Relaxed surfaces of CrTiIn5 (Cmmm)

Miller indices refer to the conventional cell with roughly a = 14.1 Å, b = 14.2 Å, c = 3.0 Å. A slab's termination, or an adsorbate's site, needn't be the most stable one. Unless it was free, the lattice is the bulk crystal's, which may come from another functional.

A (130) slab (8 Cr, 40 In and 8 Ti atoms), relaxed in RPBE with the first 18 atoms held:
56
Lattice="6.1449 0 0 0 22.7877 0 0 0 24.5527" pbc="T T F"
Cr 1.536 16.095 10.804
Cr 4.609 16.095 10.804
In 0 0.681 11.531
In 3.072 0.681 11.531
In 0 3.77 11.564
In 3.072 3.77 11.564
In 0 11.245 11.925
In 3.072 11.245 11.925
In 0 20.49 12.276
In 3.072 20.49 12.276
In 0 6.947 12.628
In 3.072 6.947 12.628
In 0 14.422 12.989
In 3.072 14.422 12.989
In 0 17.51 13.021
In 3.072 17.51 13.021
Cr 1.536 2.097 13.748
Cr 4.609 2.097 13.748
In 0 20.724 7.215
In 3.072 20.724 7.215
In 0 0.994 8.49
In 3.072 0.994 8.49
In 0 4.051 8.48
In 3.072 4.051 8.48
Cr 1.536 11.182 9.473
Cr 4.609 11.182 9.473
In 0 8.612 9.594
In 3.072 8.612 9.594
In 0 13.772 9.651
In 3.072 13.772 9.651
In 0 18.543 9.805
In 3.072 18.543 9.805
Ti 1.536 21.359 9.774
Ti 4.609 21.359 9.774
Ti 1.536 6.042 10.205
Ti 4.609 6.042 10.205
Ti 1.536 12.151 14.401
Ti 4.609 12.151 14.401
In 0 22.469 14.737
In 3.072 22.469 14.737
Ti 1.536 19.673 14.782
Ti 4.609 19.673 14.782
In 0 4.414 14.901
In 3.072 4.414 14.901
In 0 9.522 14.856
In 3.072 9.522 14.856
Cr 1.536 6.985 15.082
Cr 4.609 6.985 15.082
In 0 14.365 16.036
In 3.072 14.365 16.036
In 0 17.348 16.076
In 3.072 17.348 16.076
In 0 11.502 17.376
In 3.072 11.502 17.376
In 0 20.388 17.35
In 3.072 20.388 17.35

A (130) slab (8 Cr, 40 In and 8 Ti atoms), relaxed in RPBE with the first 30 atoms held:
56
Lattice="6.1449 0 0 0 22.7877 0 0 0 24.5527" pbc="T T F"
In 0 11.502 5.927
In 3.072 11.502 5.927
In 0 20.388 5.952
In 3.072 20.388 5.952
In 0 17.348 7.227
In 3.072 17.348 7.227
In 0 14.365 7.267
In 3.072 14.365 7.267
Cr 1.536 6.985 8.22
Cr 4.609 6.985 8.22
In 0 4.414 8.402
In 3.072 4.414 8.402
In 0 9.522 8.446
In 3.072 9.522 8.446
Ti 1.536 19.673 8.521
Ti 4.609 19.673 8.521
In 0 22.469 8.566
In 3.072 22.469 8.566
Ti 1.536 12.151 8.901
Ti 4.609 12.151 8.901
Cr 1.536 2.097 9.554
Cr 4.609 2.097 9.554
In 0 14.422 10.314
In 3.072 14.422 10.314
In 0 17.51 10.281
In 3.072 17.51 10.281
In 0 6.947 10.675
In 3.072 6.947 10.675
In 0 20.49 11.026
In 3.072 20.49 11.026
In 0 11.209 11.251
In 3.072 11.209 11.251
In 0 3.826 11.551
In 3.072 3.826 11.551
In 0 0.684 11.743
In 3.072 0.684 11.743
Cr 1.536 16.063 12.392
Cr 4.609 16.063 12.392
Ti 1.536 6.009 13.063
Ti 4.609 6.009 13.063
In 0 18.499 13.468
In 3.072 18.499 13.468
Ti 1.536 21.334 13.518
Ti 4.609 21.334 13.518
In 0 13.743 13.574
In 3.072 13.743 13.574
In 0 8.587 13.665
In 3.072 8.587 13.665
Cr 1.536 11.151 13.715
Cr 4.609 11.151 13.715
In 0 3.959 14.676
In 3.072 3.959 14.676
In 0 0.929 14.8
In 3.072 0.929 14.8
In 0 20.662 16.072
In 3.072 20.662 16.072

A (130) slab with H added as an adsorbate (8 Cr, 1 H, 40 In and 8 Ti atoms), relaxed in RPBE with the first 30 atoms held:
57
Lattice="6.1449 0 0 0 22.7877 0 0 0 24.5527" pbc="T T F"
In 0 11.502 5.927
In 3.072 11.502 5.927
In 0 20.388 5.952
In 3.072 20.388 5.952
In 0 17.348 7.227
In 3.072 17.348 7.227
In 0 14.365 7.267
In 3.072 14.365 7.267
Cr 1.536 6.985 8.22
Cr 4.609 6.985 8.22
In 0 4.414 8.402
In 3.072 4.414 8.402
In 0 9.522 8.446
In 3.072 9.522 8.446
Ti 1.536 19.673 8.521
Ti 4.609 19.673 8.521
In 0 22.469 8.566
In 3.072 22.469 8.566
Ti 1.536 12.151 8.901
Ti 4.609 12.151 8.901
Cr 1.536 2.097 9.554
Cr 4.609 2.097 9.554
In 0 14.422 10.314
In 3.072 14.422 10.314
In 0 17.51 10.281
In 3.072 17.51 10.281
In 0 6.947 10.675
In 3.072 6.947 10.675
In 0 20.49 11.026
In 3.072 20.49 11.026
In 3.072 11.188 11.234
In 0 11.267 11.257
In 0 3.834 11.538
In 3.072 3.848 11.544
In 0 0.687 11.777
In 3.072 0.686 11.76
Cr 1.536 16.068 12.387
Cr 4.609 16.068 12.387
Ti 1.474 6.007 13.106
Ti 4.671 6.007 13.106
In 0 8.718 13.545
In 0 18.483 13.473
In 3.072 18.481 13.463
Ti 1.549 21.271 13.532
Ti 4.596 21.271 13.532
In 0 13.757 13.578
In 3.072 13.784 13.599
In 3.072 8.581 13.683
Cr 1.587 11.196 13.71
Cr 4.558 11.196 13.71
H 0 6.311 14.203
In 0 3.748 14.659
In 3.072 3.955 14.658
In 0 0.756 14.848
In 3.072 0.909 14.818
In 0 20.532 16.133
In 3.072 20.6 16.09

A (130) slab with H added as an adsorbate (8 Cr, 1 H, 40 In and 8 Ti atoms), relaxed in RPBE with the first 28 atoms held:
57
Lattice="6.1449 0 0 0 22.7877 0 0 0 24.5527" pbc="T T F"
In 0 20.724 5.965
In 3.072 20.724 5.965
In 0 0.994 7.24
In 3.072 0.994 7.24
In 0 4.051 7.23
In 3.072 4.051 7.23
Cr 1.536 11.182 8.223
Cr 4.609 11.182 8.223
In 0 8.612 8.344
In 3.072 8.612 8.344
In 0 13.772 8.401
In 3.072 13.772 8.401
Ti 1.536 21.359 8.524
Ti 4.609 21.359 8.524
In 0 18.543 8.555
In 3.072 18.543 8.555
Ti 1.536 6.042 8.955
Ti 4.609 6.042 8.955
Cr 1.536 16.095 9.554
Cr 4.609 16.095 9.554
In 0 0.681 10.281
In 3.072 0.681 10.281
In 0 3.77 10.314
In 3.072 3.77 10.314
In 0 11.245 10.675
In 3.072 11.245 10.675
In 0 20.49 11.026
In 3.072 20.49 11.026
In 0 6.967 11.265
In 3.073 6.915 11.356
In 0.002 14.324 11.515
In 3.074 14.346 11.537
In 3.07 17.503 11.77
In 6.143 17.495 11.776
Cr 1.571 2.13 12.375
Cr 4.575 2.13 12.375
Ti 1.55 12.165 13.165
Ti 4.599 12.166 13.165
In 0.001 9.565 13.382
In 0 4.394 13.478
Ti 1.537 19.725 13.526
Ti 4.607 19.725 13.526
In 0 22.53 13.455
In 3.072 22.515 13.466
In 3.073 4.456 13.628
In 3.074 9.488 13.633
Cr 1.413 6.989 13.799
Cr 4.734 6.989 13.799
In 3.074 14.45 14.602
In 0.001 14.481 14.564
In 0.001 17.436 14.842
In 3.074 17.411 14.835
H 0.001 7.124 14.937
In 0.001 11.6 15.963
In 3.074 11.599 16.062
In 0 20.478 16.1
In 3.073 20.463 16.102

A (130) slab with H added as an adsorbate (8 Cr, 1 H, 40 In and 8 Ti atoms), relaxed in RPBE with the first 30 atoms held:
57
Lattice="6.1449 0 0 0 22.7877 0 0 0 24.5527" pbc="T T F"
In 0 11.502 5.927
In 3.072 11.502 5.927
In 0 20.388 5.952
In 3.072 20.388 5.952
In 0 17.348 7.227
In 3.072 17.348 7.227
In 0 14.365 7.267
In 3.072 14.365 7.267
Cr 1.536 6.985 8.22
Cr 4.609 6.985 8.22
In 0 4.414 8.402
In 3.072 4.414 8.402
In 0 9.522 8.446
In 3.072 9.522 8.446
Ti 1.536 19.673 8.521
Ti 4.609 19.673 8.521
In 0 22.469 8.566
In 3.072 22.469 8.566
Ti 1.536 12.151 8.901
Ti 4.609 12.151 8.901
Cr 1.536 2.097 9.554
Cr 4.609 2.097 9.554
In 0 14.422 10.314
In 3.072 14.422 10.314
In 0 17.51 10.281
In 3.072 17.51 10.281
In 0 6.947 10.675
In 3.072 6.947 10.675
In 0 20.49 11.026
In 3.072 20.49 11.026
In 0.001 11.202 11.237
In 3.074 11.264 11.329
In 0 3.838 11.541
In 3.072 3.819 11.55
In 0 0.687 11.748
In 3.072 0.682 11.748
Cr 1.565 16.084 12.392
Cr 4.58 16.084 12.393
Ti 1.552 6.001 13.061
Ti 4.591 6.002 13.061
In 6.143 8.543 13.517
In 0.001 13.789 13.468
In 0 18.507 13.475
In 3.072 18.519 13.483
Ti 1.535 21.342 13.517
Ti 4.608 21.34 13.517
In 3.074 13.735 13.625
In 3.072 8.608 13.703
Cr 1.418 11.165 13.768
Cr 4.732 11.165 13.77
In 3.072 3.958 14.679
In 6.144 3.956 14.664
In 3.072 0.938 14.807
In 6.144 0.935 14.805
H 0.004 11.062 14.904
In 3.072 20.672 16.083
In 6.144 20.666 16.08

A (130) slab (8 Cr, 40 In and 8 Ti atoms), relaxed in RPBE with the first 28 atoms held:
56
Lattice="6.1449 0 0 0 22.7877 0 0 0 24.5527" pbc="T T F"
In 0 20.724 5.965
In 3.072 20.724 5.965
In 0 0.994 7.24
In 3.072 0.994 7.24
In 0 4.051 7.23
In 3.072 4.051 7.23
Cr 1.536 11.182 8.223
Cr 4.609 11.182 8.223
In 0 8.612 8.344
In 3.072 8.612 8.344
In 0 13.772 8.401
In 3.072 13.772 8.401
Ti 1.536 21.359 8.524
Ti 4.609 21.359 8.524
In 0 18.543 8.555
In 3.072 18.543 8.555
Ti 1.536 6.042 8.955
Ti 4.609 6.042 8.955
Cr 1.536 16.095 9.554
Cr 4.609 16.095 9.554
In 0 0.681 10.281
In 3.072 0.681 10.281
In 0 3.77 10.314
In 3.072 3.77 10.314
In 0 11.245 10.675
In 3.072 11.245 10.675
In 0 20.49 11.026
In 3.072 20.49 11.026
In 0 6.981 11.27
In 3.072 6.969 11.271
In 0 14.34 11.517
In 3.073 14.345 11.524
In 0 17.5 11.77
In 3.072 17.501 11.772
Cr 1.539 2.14 12.377
Cr 4.606 2.141 12.376
Ti 1.536 12.189 13.133
Ti 4.609 12.188 13.134
Ti 1.537 19.714 13.524
Ti 4.608 19.713 13.524
In 0 22.526 13.458
In 3.073 22.525 13.461
In 0 4.44 13.574
In 3.073 4.438 13.575
In 0 9.529 13.55
In 3.072 9.536 13.573
Cr 1.542 7.009 13.738
Cr 4.603 7.009 13.738
In 3.072 14.449 14.586
In 6.144 14.457 14.579
In 0.001 17.419 14.839
In 3.073 17.413 14.842
In 0 11.575 16.024
In 3.072 11.583 16.05
In 0.001 20.471 16.094
In 3.072 20.469 16.094
